Relaxed point defects in AsMoTe2 (P-3m1)

Each is one defect in a periodic cell, named by the atoms that it adds and removes. Nearby atoms may have rearranged, and its site needn't be the most stable one. Unless it was free, the lattice is the bulk crystal's, which may come from another functional.

One interstitial Mo atom (As18Mo19Te36, charge -4), loosely relaxed in r2SCAN+rVV10:
73
Lattice="10.6513 0 0 5.3256 9.2243 0 0 0 18.7682" pbc="T T T"
Mo 5.476 8.965 0.013
As 5.228 5.583 0.35
As 3.554 2.132 0.557
As 12.324 5.047 0.597
As 8.879 5.145 0.638
As 11.122 2.118 0.688
As 7.176 2.112 0.76
As 10.625 8.301 0.788
As 13.981 8.056 1.071
As 6.965 7.799 1.54
Te 1.774 1.001 4.025
Te 5.31 1.015 4.045
Te 8.862 1.01 4.033
Te 3.531 4.082 4.032
Te 7.076 4.101 4.016
Te 10.629 4.062 4.051
Te 12.383 7.142 4.05
Te 5.281 7.168 4.083
Te 8.885 7.16 4.061
Mo 7.086 2.054 5.833
Mo 5.302 5.088 5.847
Mo 8.845 5.101 5.848
Mo 3.528 2.04 5.851
Mo 10.649 2.007 5.855
Mo 12.406 5.092 5.853
Mo 7.098 8.189 5.851
Mo 10.637 8.182 5.874
Mo 14.141 8.189 5.858
Te 1.771 1.005 7.649
Te 5.324 1.028 7.636
Te 8.851 1.018 7.634
Te 3.533 4.083 7.646
Te 7.079 4.087 7.639
Te 10.628 4.068 7.633
Te 5.299 7.161 7.623
Te 8.859 7.152 7.644
Te 12.403 7.143 7.657
Te 3.585 2.065 11.115
Te 7.131 2.064 11.136
Te 10.666 2.075 11.132
Te 5.347 5.138 11.128
Te 8.894 5.142 11.133
Te 12.423 5.133 11.137
Te 7.122 8.224 11.147
Te 10.672 8.213 11.127
Te 14.214 8.201 11.121
Mo 5.358 1.037 12.919
Mo 8.907 1.019 12.912
Mo 1.808 1.082 12.912
Mo 3.57 4.112 12.9
Mo 7.129 4.125 12.922
Mo 10.651 4.121 12.938
Mo 5.332 7.184 12.92
Mo 8.913 7.187 12.924
Mo 12.441 7.197 12.92
Te 3.595 2.077 14.721
Te 7.141 2.059 14.72
Te 10.664 2.061 14.739
Te 5.332 5.121 14.714
Te 12.438 5.139 14.729
Te 7.122 8.244 14.688
Te 10.672 8.214 14.738
Te 14.219 8.2 14.741
Te 8.884 5.152 14.754
As 5.722 7.111 17.229
As 1.992 1.157 17.7
As 10.556 4.047 18.012
As 3.473 4.178 17.96
As 8.572 0.65 18.103
As 5.45 1.073 18.148
As 7.082 4.108 18.128
As 12.358 7.216 18.186
As 8.537 7.474 18.408

One interstitial Mo atom (As18Mo19Te36, charge +1, atomic moments summing to 0.9 μB), relaxed in r2SCAN+rVV10:
73
Lattice="10.6513 0 0 5.3256 9.2243 0 0 0 18.7682" pbc="T T T"
As 8.874 5.123 0.627
As 12.426 5.127 0.623
As 10.657 8.193 0.618
As 14.196 8.188 0.64
As 3.546 2.043 0.675
As 7.096 2.043 0.67
As 10.644 2.045 0.664
As 5.322 5.12 0.665
As 7.102 8.187 0.655
Te 10.665 4.215 3.865
Te 8.988 7.129 3.865
Te 12.33 7.121 3.861
Te 5.343 1.028 4.027
Te 1.827 1.053 4.033
Te 8.836 1.051 4.015
Te 3.553 4.122 4.023
Te 7.145 4.13 4.009
Te 5.332 7.13 4.009
Mo 3.6 2.085 5.807
Mo 7.081 2.098 5.808
Mo 10.644 2.459 5.804
Mo 5.352 5.088 5.807
Mo 8.968 5.175 5.81
Mo 12.357 5.162 5.809
Mo 7.456 7.979 5.804
Mo 13.828 7.977 5.811
Mo 10.653 8.128 5.809
Mo 15.96 9.206 5.802
Te 5.342 1.027 7.59
Te 1.821 1.054 7.571
Te 8.842 1.053 7.592
Te 3.553 4.122 7.591
Te 7.143 4.129 7.609
Te 5.33 7.133 7.597
Te 10.663 4.211 7.748
Te 8.982 7.13 7.749
Te 12.329 7.12 7.757
Te 3.545 2.042 11.163
Te 7.092 2.043 11.164
Te 10.644 2.041 11.166
Te 5.319 5.115 11.165
Te 8.866 5.115 11.178
Te 12.423 5.115 11.178
Te 7.093 8.191 11.167
Te 10.645 8.195 11.179
Te 14.194 8.191 11.169
Mo 1.773 1.021 12.953
Mo 5.321 1.025 12.957
Mo 8.87 1.021 12.954
Mo 3.549 4.092 12.957
Mo 7.094 4.093 12.957
Mo 10.647 4.093 12.959
Mo 5.322 7.168 12.955
Mo 8.87 7.17 12.959
Mo 12.424 7.17 12.961
Te 3.541 2.04 14.749
Te 7.093 2.04 14.748
Te 10.643 2.038 14.747
Te 5.317 5.115 14.748
Te 8.867 5.114 14.749
Te 12.42 5.113 14.749
Te 7.091 8.192 14.747
Te 10.642 8.193 14.749
Te 14.196 8.192 14.747
As 5.322 1.041 18.047
As 3.563 4.084 18.048
As 7.091 4.089 18.049
As 10.654 4.083 18.031
As 5.332 7.165 18.045
As 8.872 7.178 18.021
As 12.436 7.174 18.007
As 1.773 1.024 18.06
As 8.873 1.029 18.051

One interstitial Mo atom (As18Mo19Te36, charge -1, atomic moments summing to 0.9 μB), relaxed in r2SCAN+rVV10:
73
Lattice="10.6513 0 0 5.3256 9.2243 0 0 0 18.7682" pbc="T T T"
As 3.53 2.034 0.716
As 7.09 2.033 0.744
As 10.656 2.038 0.684
As 5.316 5.123 0.719
As 8.879 5.101 0.683
As 12.422 5.093 0.665
As 7.089 8.191 0.687
As 10.637 8.185 0.685
As 14.194 8.184 0.701
Te 12.257 7.038 3.75
Te 10.688 4.166 3.938
Te 8.916 7.108 3.862
Te 5.304 1.02 4.044
Te 8.86 1.207 4.001
Te 3.569 4.095 4.041
Te 7.122 4.168 4.039
Te 5.254 7.125 4.126
Te 1.732 0.954 4.162
Mo 13.563 8.302 5.583
Mo 3.552 2.083 5.839
Mo 7.099 2.13 5.792
Mo 8.993 5.194 5.824
Mo 12.42 5.155 5.811
Mo 10.573 8.074 5.772
Mo 10.638 2.396 5.878
Mo 5.333 5.063 5.875
Mo 7.395 7.896 5.851
Mo 15.787 9.081 6.013
Te 5.339 0.995 7.542
Te 1.81 0.994 7.622
Te 3.556 4.111 7.64
Te 7.174 4.117 7.619
Te 8.804 1.11 7.674
Te 10.715 4.241 7.738
Te 12.433 7.185 7.656
Te 5.521 7.072 7.771
Te 9.025 7.12 7.753
Te 3.565 2.05 11.166
Te 7.106 2.053 11.171
Te 10.668 2.053 11.168
Te 5.338 5.12 11.17
Te 8.885 5.125 11.177
Te 12.444 5.132 11.175
Te 7.121 8.205 11.175
Te 10.669 8.204 11.175
Te 14.219 8.203 11.17
Mo 1.795 1.033 12.966
Mo 5.341 1.03 12.967
Mo 8.891 1.034 12.959
Mo 3.568 4.103 12.965
Mo 7.115 4.102 12.967
Mo 10.67 4.107 12.963
Mo 5.346 7.177 12.96
Mo 8.897 7.18 12.967
Mo 12.447 7.183 12.967
Te 7.113 2.049 14.756
Te 3.564 2.051 14.758
Te 10.662 2.052 14.751
Te 5.338 5.126 14.755
Te 8.887 5.124 14.755
Te 12.44 5.126 14.755
Te 7.114 8.2 14.754
Te 10.666 8.201 14.759
Te 14.221 8.204 14.752
As 10.645 4.079 18.049
As 1.776 1.012 18.065
As 5.32 1.029 18.105
As 8.861 1.023 18.101
As 3.571 4.077 18.084
As 7.085 4.075 18.11
As 5.317 7.163 18.081
As 8.866 7.158 18.073
As 12.425 7.165 18.079

One interstitial Mo atom (As18Mo19Te36, charge -3, atomic moments summing to 0.9 μB), loosely relaxed in r2SCAN+rVV10:
73
Lattice="10.6513 0 0 5.3256 9.2243 0 0 0 18.7682" pbc="T T T"
Mo 5.468 8.977 0.021
As 5.232 5.479 0.388
As 3.56 1.983 0.603
As 12.345 5.015 0.648
As 7.164 2.139 0.721
As 8.836 5.172 0.686
As 10.694 8.223 0.727
As 11.051 2.186 0.768
As 13.818 8.299 0.995
As 7.099 7.965 1.472
Te 1.783 1.023 4.033
Te 5.34 1.019 4.036
Te 8.888 1.025 4.037
Te 3.556 4.091 4.03
Te 7.101 4.102 4.027
Te 10.65 4.082 4.042
Te 12.433 7.151 4.044
Te 5.318 7.171 4.055
Te 8.899 7.161 4.054
Mo 3.555 2.041 5.837
Mo 7.108 2.053 5.834
Mo 5.326 5.108 5.843
Mo 8.877 5.109 5.849
Mo 12.426 5.102 5.842
Mo 7.115 8.192 5.838
Mo 10.666 8.184 5.849
Mo 14.185 8.197 5.85
Mo 10.659 2.038 5.854
Te 1.792 1.018 7.632
Te 5.34 1.021 7.626
Te 8.875 1.024 7.636
Te 3.554 4.087 7.631
Te 7.105 4.097 7.635
Te 10.655 4.088 7.64
Te 5.332 7.174 7.62
Te 8.883 7.169 7.633
Te 12.431 7.157 7.64
Te 3.56 2.045 11.129
Te 7.104 2.047 11.128
Te 10.649 2.052 11.133
Te 5.326 5.12 11.137
Te 8.874 5.122 11.136
Te 12.42 5.114 11.142
Te 7.098 8.198 11.147
Te 10.66 8.194 11.137
Te 14.198 8.187 11.138
Mo 1.782 1.045 12.918
Mo 5.342 1.021 12.927
Mo 8.876 1.021 12.915
Mo 3.554 4.089 12.921
Mo 7.107 4.098 12.922
Mo 10.644 4.1 12.934
Mo 5.324 7.167 12.933
Mo 8.887 7.173 12.925
Mo 12.429 7.17 12.932
Te 3.567 2.04 14.724
Te 7.113 2.046 14.73
Te 10.643 2.044 14.732
Te 5.324 5.106 14.722
Te 8.872 5.129 14.741
Te 12.421 5.113 14.734
Te 7.107 8.212 14.714
Te 10.653 8.193 14.737
Te 14.198 8.196 14.735
As 5.554 7.084 17.303
As 1.867 1.386 17.739
As 8.567 0.79 18.016
As 3.503 4.076 18.04
As 5.462 1.033 18.112
As 10.53 4.07 18.064
As 7.061 4.157 18.1
As 12.453 7.117 18.142
As 8.622 7.407 18.376

One interstitial As atom (As19Mo18Te36, charge +1), loosely relaxed in r2SCAN+rVV10:
73
Lattice="10.6513 0 0 5.3256 9.2243 0 0 0 18.7682" pbc="T T T"
As 7.361 7.825 0.306
As 8.866 5.22 0.408
As 5.32 5.151 0.54
As 10.68 8.125 0.476
As 14.416 8.244 0.502
As 6.854 2.03 0.585
As 12.459 5.129 0.733
As 3.539 1.981 0.781
As 9.682 2.518 1.196
As 0.346 0.546 1.679
Te 8.925 7.174 4.042
Te 5.378 1.026 4.062
Te 8.876 1 4.133
Te 1.829 1.056 4.133
Te 3.614 4.121 4.057
Te 7.143 4.105 4.053
Te 10.703 4.117 4.061
Te 5.364 7.16 4.059
Te 12.474 7.175 4.062
Mo 8.92 5.126 5.841
Mo 7.136 8.182 5.836
Mo 10.682 8.199 5.846
Mo 3.631 2.079 5.858
Mo 7.117 2.058 5.869
Mo 10.672 2.068 5.857
Mo 5.376 5.132 5.852
Mo 12.471 5.116 5.852
Mo 14.247 8.168 5.877
Te 1.827 1.034 7.623
Te 10.691 4.11 7.649
Te 8.915 7.174 7.638
Te 5.367 1.02 7.665
Te 8.912 1.024 7.656
Te 3.606 4.115 7.658
Te 7.15 4.113 7.652
Te 5.386 7.173 7.662
Te 12.455 7.168 7.652
Te 3.554 2.044 11.135
Te 7.106 2.045 11.135
Te 10.658 2.041 11.134
Te 5.328 5.117 11.149
Te 8.883 5.117 11.149
Te 12.434 5.113 11.137
Te 7.114 8.182 11.143
Te 10.661 8.189 11.146
Te 14.218 8.192 11.142
Mo 1.783 1.017 12.922
Mo 5.334 1.029 12.929
Mo 8.885 1.027 12.931
Mo 3.548 4.092 12.936
Mo 7.107 4.089 12.933
Mo 10.668 4.088 12.933
Mo 5.341 7.171 12.94
Mo 8.892 7.168 12.943
Mo 12.449 7.159 12.927
Te 3.54 2.035 14.72
Te 7.098 2.041 14.721
Te 10.663 2.034 14.722
Te 5.324 5.106 14.715
Te 8.883 5.099 14.717
Te 12.428 5.115 14.732
Te 7.112 8.199 14.724
Te 10.684 8.196 14.703
Te 14.208 8.197 14.719
As 9.138 7.08 17.601
As 5.393 7.097 17.778
As 5.115 1.011 17.949
As 7.052 4.053 17.927
As 8.712 1.179 18.047
As 12.506 7.103 17.999
As 3.502 4.007 18.106
As 10.773 3.853 18.217
As 1.627 0.982 18.405

One interstitial As atom (As19Mo18Te36, charge -1), relaxed in r2SCAN+rVV10:
73
Lattice="10.6513 0 0 5.3256 9.2243 0 0 0 18.7682" pbc="T T T"
As 1.583 1.058 0.198
As 5.165 5.191 0.683
As 12.331 5.213 0.716
As 14.121 8.252 0.676
As 10.601 8.188 0.758
As 6.847 2.086 0.851
As 8.679 5.182 0.88
As 6.983 7.973 1.017
As 3.586 2.177 1.059
As 10.27 2.299 1.103
Te 7.088 4.115 4.037
Te 8.873 7.199 4.047
Te 12.42 7.193 4.042
Te 1.754 1.041 4.06
Te 5.312 1.027 4.056
Te 8.852 1.024 4.058
Te 3.532 4.13 4.055
Te 10.652 4.139 4.061
Te 5.296 7.192 4.058
Mo 3.535 2.065 5.835
Mo 7.084 2.064 5.836
Mo 10.626 2.068 5.835
Mo 5.315 5.134 5.837
Mo 8.858 5.142 5.832
Mo 7.085 8.205 5.836
Mo 10.645 8.202 5.846
Mo 12.419 5.153 5.852
Mo 14.179 8.206 5.855
Te 1.763 1.039 7.618
Te 5.317 1.038 7.623
Te 8.863 1.043 7.63
Te 3.549 4.115 7.628
Te 7.094 4.115 7.621
Te 10.64 4.12 7.624
Te 5.319 7.182 7.629
Te 8.867 7.187 7.626
Te 12.416 7.19 7.652
Te 3.663 2.04 10.941
Te 7.162 2.038 10.95
Te 10.715 2.019 10.912
Te 7.172 8.125 10.938
Te 5.398 5.101 11.01
Te 8.926 5.095 10.951
Te 12.518 5.106 10.963
Te 14.265 8.143 10.968
Te 10.735 8.156 11
Mo 1.891 0.97 12.663
Mo 5.424 1.011 12.747
Mo 8.924 0.98 12.708
Mo 10.724 4.102 12.705
Mo 3.613 4.068 12.773
Mo 7.194 4.061 12.778
Mo 8.937 7.119 12.751
Mo 12.524 7.126 12.786
Mo 5.402 7.173 12.778
As 10.729 2.013 14.063
Te 3.618 1.992 14.519
Te 7.191 8.197 14.538
Te 10.717 8.165 14.545
Te 7.206 2.007 14.563
Te 5.396 5.096 14.561
Te 8.973 5.067 14.561
Te 12.47 5.053 14.575
Te 14.28 8.208 14.576
Te 11.48 1.616 16.516
As 12.348 7.235 18.048
As 5.283 7.256 18.094
As 5.103 1.067 18.222
As 8.733 1.201 18.235
As 3.402 4.017 18.156
As 6.982 4.106 18.2
As 10.5 4.137 18.237
As 8.753 7.222 18.232

One interstitial As atom (As19Mo18Te36, charge -3), relaxed in r2SCAN+rVV10:
73
Lattice="10.6513 0 0 5.3256 9.2243 0 0 0 18.7682" pbc="T T T"
As 8.941 5.166 0.305
As 12.337 5.21 0.269
As 10.675 8.075 0.262
As 3.469 2.003 0.62
As 7.066 2.046 0.595
As 5.312 5.086 0.588
As 10.589 2.099 0.652
As 7.105 8.114 0.651
As 14.187 8.171 0.695
As 0.04 0.024 2.144
Te 10.67 4.103 4.146
Te 8.888 7.193 4.147
Te 8.865 1.046 4.182
Te 1.843 1.068 4.218
Te 5.344 1.06 4.184
Te 3.585 4.104 4.185
Te 7.097 4.102 4.199
Te 5.334 7.163 4.178
Te 12.433 7.181 4.174
Mo 8.898 5.135 5.945
Mo 3.599 2.082 6.035
Mo 7.092 2.064 6.028
Mo 10.661 2.062 5.965
Mo 5.332 5.109 6.028
Mo 12.434 5.108 5.957
Mo 7.115 8.204 5.964
Mo 10.643 8.217 5.956
Mo 14.216 8.211 5.963
Te 10.659 4.115 7.749
Te 8.893 7.176 7.747
Te 12.424 7.176 7.729
Te 1.785 1.033 7.76
Te 5.346 1.019 7.798
Te 8.899 1.031 7.764
Te 3.553 4.125 7.799
Te 7.135 4.122 7.783
Te 5.341 7.194 7.761
Te 3.544 2.046 11.128
Te 7.096 2.048 11.126
Te 10.648 2.056 11.137
Te 5.323 5.121 11.125
Te 8.877 5.125 11.142
Te 12.413 5.123 11.142
Te 7.104 8.194 11.138
Te 10.644 8.189 11.137
Te 14.189 8.192 11.14
Mo 1.772 1.026 12.919
Mo 5.325 1.026 12.908
Mo 8.873 1.031 12.913
Mo 3.551 4.1 12.909
Mo 7.096 4.098 12.916
Mo 10.648 4.104 12.935
Mo 5.327 7.169 12.912
Mo 8.88 7.172 12.935
Mo 12.415 7.171 12.934
Te 3.546 2.047 14.707
Te 7.097 2.044 14.715
Te 10.643 2.039 14.714
Te 5.319 5.124 14.717
Te 8.866 5.119 14.744
Te 12.427 5.118 14.735
Te 7.087 8.198 14.711
Te 10.646 8.205 14.738
Te 14.205 8.2 14.703
As 10.653 4.126 17.636
As 8.901 7.163 17.625
As 12.443 7.189 17.597
As 7.071 4.07 17.944
As 1.704 0.981 18.038
As 8.851 0.976 18.046
As 5.265 1.084 17.966
As 3.566 4.018 17.964
As 5.283 7.167 18.036

One interstitial As atom (As19Mo18Te36, charge -2, atomic moments summing to 0.6 μB), relaxed in r2SCAN+rVV10:
73
Lattice="10.6513 0 0 5.3256 9.2243 0 0 0 18.7682" pbc="T T T"
As 10.665 8.073 0.345
As 8.907 5.168 0.412
As 12.374 5.182 0.424
As 7.076 2.023 0.608
As 10.591 2.044 0.555
As 5.312 5.071 0.606
As 7.096 8.083 0.599
As 3.473 1.967 0.652
As 14.198 8.153 0.672
As 0.02 0.026 2.13
Te 10.671 4.12 4.121
Te 8.897 7.21 4.119
Te 12.437 7.201 4.148
Te 1.849 1.099 4.212
Te 5.351 1.075 4.166
Te 8.852 1.083 4.164
Te 3.589 4.121 4.16
Te 7.104 4.117 4.175
Te 5.335 7.199 4.153
Mo 10.65 2.084 5.95
Mo 12.438 5.126 5.93
Mo 8.901 5.156 5.922
Mo 7.126 8.225 5.936
Mo 10.649 8.23 5.935
Mo 14.212 8.246 5.939
Mo 3.604 2.101 6.01
Mo 7.09 2.086 6.016
Mo 5.335 5.14 5.988
Te 1.786 1.054 7.737
Te 10.664 4.135 7.726
Te 5.345 7.221 7.729
Te 8.896 7.196 7.724
Te 12.433 7.192 7.707
Te 5.344 1.029 7.78
Te 8.896 1.054 7.755
Te 3.563 4.149 7.77
Te 7.133 4.15 7.757
Te 3.543 2.041 11.132
Te 7.097 2.045 11.129
Te 10.648 2.051 11.144
Te 5.322 5.122 11.128
Te 12.414 5.119 11.144
Te 7.102 8.194 11.143
Te 10.647 8.185 11.144
Te 14.19 8.19 11.145
Te 8.877 5.122 11.153
Mo 1.77 1.021 12.928
Mo 5.325 1.021 12.913
Mo 8.872 1.027 12.922
Mo 3.552 4.096 12.911
Mo 7.092 4.093 12.92
Mo 10.652 4.096 12.941
Mo 5.326 7.168 12.921
Mo 8.879 7.173 12.939
Mo 12.417 7.166 12.938
Te 3.547 2.043 14.709
Te 7.092 2.04 14.719
Te 10.643 2.036 14.726
Te 5.317 5.117 14.719
Te 8.859 5.112 14.727
Te 12.435 5.109 14.728
Te 7.087 8.193 14.72
Te 10.647 8.202 14.733
Te 14.201 8.196 14.71
As 8.914 7.141 17.691
As 12.373 7.093 17.663
As 10.667 4.143 17.794
As 1.75 0.94 18.002
As 8.817 0.936 18.002
As 5.268 1.055 17.997
As 3.55 3.999 18.016
As 7.082 4.062 17.973
As 5.272 7.121 18.001

One interstitial Te atom (As18Mo18Te37, charge +2), loosely relaxed in r2SCAN+rVV10:
73
Lattice="10.6513 0 0 5.3256 9.2243 0 0 0 18.7682" pbc="T T T"
As 8.882 5.127 0.631
As 12.409 5.145 0.622
As 10.662 8.167 0.622
As 14.209 8.2 0.636
As 3.531 2.034 0.715
As 7.105 2.029 0.705
As 10.647 2.057 0.654
As 5.314 5.135 0.703
As 7.106 8.188 0.651
Te 1.929 1.123 3.943
Te 8.74 1.166 3.945
Te 10.657 4.23 3.894
Te 5.369 6.978 3.948
Te 8.983 7.115 3.888
Te 12.357 7.13 3.857
Te 5.338 0.981 4.042
Te 3.524 4.127 4.031
Te 7.129 4.115 3.99
Mo 3.596 2.078 5.812
Mo 7.049 2.108 5.813
Mo 10.667 2.452 5.813
Mo 5.348 5.038 5.814
Mo 8.924 5.157 5.815
Mo 12.35 5.21 5.819
Mo 7.462 8.01 5.815
Mo 13.825 7.981 5.824
Mo 10.683 8.069 5.819
Te 15.952 9.204 5.802
Te 5.336 0.987 7.589
Te 3.528 4.122 7.6
Te 7.126 4.113 7.638
Te 1.921 1.117 7.672
Te 8.743 1.153 7.673
Te 10.652 4.223 7.734
Te 5.364 6.99 7.671
Te 8.975 7.113 7.743
Te 12.353 7.127 7.785
Te 3.545 2.044 11.146
Te 7.093 2.043 11.149
Te 5.319 5.118 11.149
Te 14.198 8.195 11.15
Te 10.646 2.045 11.151
Te 8.868 5.117 11.163
Te 12.421 5.118 11.163
Te 7.095 8.194 11.151
Te 10.644 8.194 11.162
Mo 1.775 1.024 12.936
Mo 5.322 1.026 12.936
Mo 8.873 1.025 12.936
Mo 3.551 4.095 12.937
Mo 7.094 4.095 12.938
Mo 10.648 4.096 12.944
Mo 5.324 7.171 12.936
Mo 8.872 7.172 12.943
Mo 12.428 7.174 12.941
Te 3.545 2.044 14.732
Te 7.092 2.043 14.732
Te 10.646 2.041 14.731
Te 5.318 5.117 14.732
Te 8.865 5.116 14.734
Te 12.425 5.117 14.732
Te 7.092 8.196 14.73
Te 10.646 8.197 14.732
Te 14.199 8.196 14.73
As 10.651 4.092 18.019
As 5.339 7.154 18.049
As 8.871 7.174 18.017
As 12.45 7.186 18.002
As 1.782 1.029 18.062
As 5.315 1.045 18.095
As 8.868 1.044 18.052
As 3.565 4.075 18.094
As 7.078 4.082 18.097

One interstitial Te atom (As18Mo18Te37, charge -2), loosely relaxed in r2SCAN+rVV10:
73
Lattice="10.6513 0 0 5.3256 9.2243 0 0 0 18.7682" pbc="T T T"
As 12.505 5.102 0.636
As 10.663 8.298 0.625
As 7.122 8.398 0.646
As 7.022 1.982 0.74
As 10.838 1.967 0.679
As 5.237 5.111 0.713
As 14.221 8.209 0.657
As 8.88 5.137 0.814
Te 3.458 1.982 1.58
Te 1.738 0.998 4.228
Te 5.341 0.995 4.201
Te 8.866 1.017 4.162
Te 3.538 4.12 4.196
Te 7.084 4.086 4.169
Te 10.648 4.085 4.161
Te 5.317 7.163 4.164
Te 8.866 7.174 4.161
Te 12.412 7.162 4.164
Mo 3.543 2.041 5.974
Mo 7.097 2.029 5.979
Mo 10.614 2.042 5.983
Mo 5.31 5.123 5.979
Mo 8.867 5.116 5.954
Mo 12.408 5.119 5.979
Mo 7.082 8.162 5.984
Mo 10.641 8.174 5.98
Mo 14.188 8.186 5.958
Te 1.76 1.013 7.757
Te 5.317 1.011 7.764
Te 8.861 1.005 7.767
Te 3.538 4.094 7.764
Te 7.098 4.094 7.752
Te 10.632 4.097 7.76
Te 5.304 7.164 7.767
Te 8.867 7.154 7.763
Te 12.421 7.167 7.764
Te 7.107 2.043 11.144
Te 10.642 2.046 11.141
Te 5.324 5.132 11.145
Te 8.877 5.125 11.118
Te 12.425 5.134 11.145
Te 7.093 8.191 11.144
Te 10.658 8.193 11.145
Te 14.192 8.191 11.149
Te 3.553 2.05 11.155
Mo 1.762 1.018 12.925
Mo 5.344 1.014 12.932
Mo 8.879 1.009 12.935
Mo 3.55 4.123 12.932
Mo 7.119 4.112 12.913
Mo 10.644 4.114 12.916
Mo 5.315 7.185 12.939
Mo 8.883 7.163 12.918
Mo 12.429 7.177 12.949
Te 3.545 2.046 14.667
Te 7.112 2.065 14.715
Te 10.642 2.063 14.717
Te 5.345 5.124 14.718
Te 8.876 5.124 14.733
Te 12.406 5.116 14.733
Te 7.109 8.186 14.723
Te 10.636 8.187 14.734
Te 14.2 8.197 14.762
As 1.317 0.789 17.658
As 5.865 0.804 17.733
As 3.599 4.67 17.733
As 3.61 2.088 17.86
As 5.379 7.169 18.124
As 12.437 7.184 18.069
As 8.891 1.093 18.156
As 7.097 4.09 18.219
As 10.64 4.101 18.175
As 8.878 7.168 18.155

One interstitial Te atom (As18Mo18Te37, charge +1, atomic moments summing to 0.9 μB), loosely relaxed in r2SCAN+rVV10:
73
Lattice="10.6513 0 0 5.3256 9.2243 0 0 0 18.7682" pbc="T T T"
As 8.879 5.126 0.627
As 12.411 5.141 0.625
As 7.106 8.192 0.649
As 10.659 8.173 0.624
As 14.208 8.201 0.643
As 3.536 2.037 0.706
As 7.102 2.036 0.696
As 10.65 2.056 0.653
As 5.318 5.13 0.695
Te 8.73 1.16 3.945
Te 10.656 4.214 3.886
Te 8.966 7.124 3.873
Te 12.347 7.12 3.865
Te 1.932 1.121 3.955
Te 3.522 4.128 4.028
Te 7.157 4.136 4.008
Te 5.357 6.975 3.951
Te 5.347 0.972 4.052
Mo 3.605 2.086 5.812
Mo 7.038 2.131 5.815
Mo 10.67 2.453 5.815
Mo 5.338 5.027 5.814
Mo 8.985 5.199 5.816
Mo 12.333 5.187 5.818
Mo 7.461 8.007 5.816
Mo 10.649 8.039 5.818
Mo 13.822 7.972 5.824
Te 15.947 9.202 5.803
Te 5.345 0.975 7.578
Te 3.525 4.124 7.602
Te 7.154 4.134 7.622
Te 1.928 1.117 7.663
Te 8.731 1.147 7.676
Te 10.653 4.208 7.743
Te 5.348 6.983 7.671
Te 8.961 7.123 7.757
Te 12.345 7.117 7.773
Te 3.546 2.045 11.148
Te 7.092 2.046 11.151
Te 10.647 2.046 11.152
Te 5.321 5.117 11.151
Te 8.868 5.118 11.167
Te 12.421 5.118 11.163
Te 7.095 8.196 11.152
Te 10.645 8.196 11.163
Te 14.198 8.196 11.151
Mo 1.776 1.025 12.939
Mo 5.323 1.027 12.941
Mo 8.873 1.026 12.938
Mo 3.551 4.095 12.94
Mo 7.095 4.095 12.944
Mo 10.649 4.097 12.947
Mo 5.324 7.171 12.939
Mo 8.872 7.174 12.946
Mo 12.428 7.174 12.943
Te 3.546 2.045 14.733
Te 7.093 2.043 14.735
Te 10.646 2.041 14.732
Te 5.318 5.119 14.734
Te 8.866 5.117 14.736
Te 12.425 5.119 14.734
Te 7.092 8.196 14.732
Te 10.647 8.197 14.734
Te 14.199 8.196 14.731
As 10.651 4.092 18.018
As 5.336 7.158 18.05
As 8.872 7.176 18.015
As 12.448 7.185 18.008
As 1.785 1.031 18.056
As 5.317 1.043 18.081
As 8.87 1.041 18.051
As 3.563 4.078 18.083
As 7.082 4.085 18.078

One interstitial Te atom (As18Mo18Te37, charge -1, atomic moments summing to 0.6 μB), loosely relaxed in r2SCAN+rVV10:
73
Lattice="10.6513 0 0 5.3256 9.2243 0 0 0 18.7682" pbc="T T T"
As 12.484 5.085 0.647
As 10.636 8.301 0.638
As 7.14 8.422 0.631
As 7.028 1.98 0.715
As 10.861 1.973 0.654
As 5.24 5.116 0.696
As 14.219 8.207 0.69
As 8.866 5.128 0.827
Te 3.496 1.984 1.583
Te 5.336 0.993 4.239
Te 8.865 1.016 4.194
Te 3.533 4.115 4.232
Te 7.083 4.085 4.196
Te 10.644 4.084 4.194
Te 5.316 7.162 4.194
Te 8.863 7.171 4.194
Te 12.408 7.159 4.196
Te 1.736 0.997 4.255
Mo 3.538 2.037 6.003
Mo 7.095 2.033 6.004
Mo 10.617 2.04 6.008
Mo 5.311 5.117 6.002
Mo 8.863 5.113 5.982
Mo 12.404 5.117 6.007
Mo 7.081 8.165 6.009
Mo 10.639 8.171 6.01
Mo 14.185 8.184 5.983
Te 1.759 1.011 7.782
Te 5.318 1.011 7.785
Te 8.861 1.006 7.786
Te 3.539 4.092 7.785
Te 7.096 4.094 7.777
Te 10.63 4.095 7.784
Te 5.304 7.162 7.785
Te 8.864 7.153 7.786
Te 12.421 7.165 7.786
Te 7.106 2.045 11.12
Te 10.643 2.046 11.121
Te 3.551 2.05 11.136
Te 5.324 5.131 11.122
Te 8.875 5.125 11.107
Te 12.425 5.131 11.125
Te 7.094 8.194 11.124
Te 10.657 8.194 11.126
Te 14.196 8.194 11.138
Mo 1.76 1.018 12.906
Mo 5.347 1.017 12.909
Mo 8.876 1.024 12.914
Mo 3.553 4.125 12.91
Mo 7.108 4.105 12.894
Mo 10.647 4.107 12.896
Mo 5.325 7.176 12.918
Mo 8.879 7.169 12.898
Mo 12.427 7.175 12.925
Te 3.549 2.049 14.642
Te 7.109 2.068 14.696
Te 10.64 2.065 14.694
Te 5.345 5.121 14.699
Te 8.873 5.123 14.702
Te 12.405 5.118 14.705
Te 7.109 8.184 14.697
Te 10.637 8.186 14.706
Te 14.201 8.199 14.725
As 1.394 0.825 17.62
As 5.847 0.771 17.709
As 3.566 4.679 17.719
As 3.635 2.106 17.855
As 8.907 1.062 18.148
As 8.877 7.146 18.147
As 5.361 7.196 18.12
As 12.447 7.192 18.08
As 7.093 4.09 18.197
As 10.619 4.113 18.16
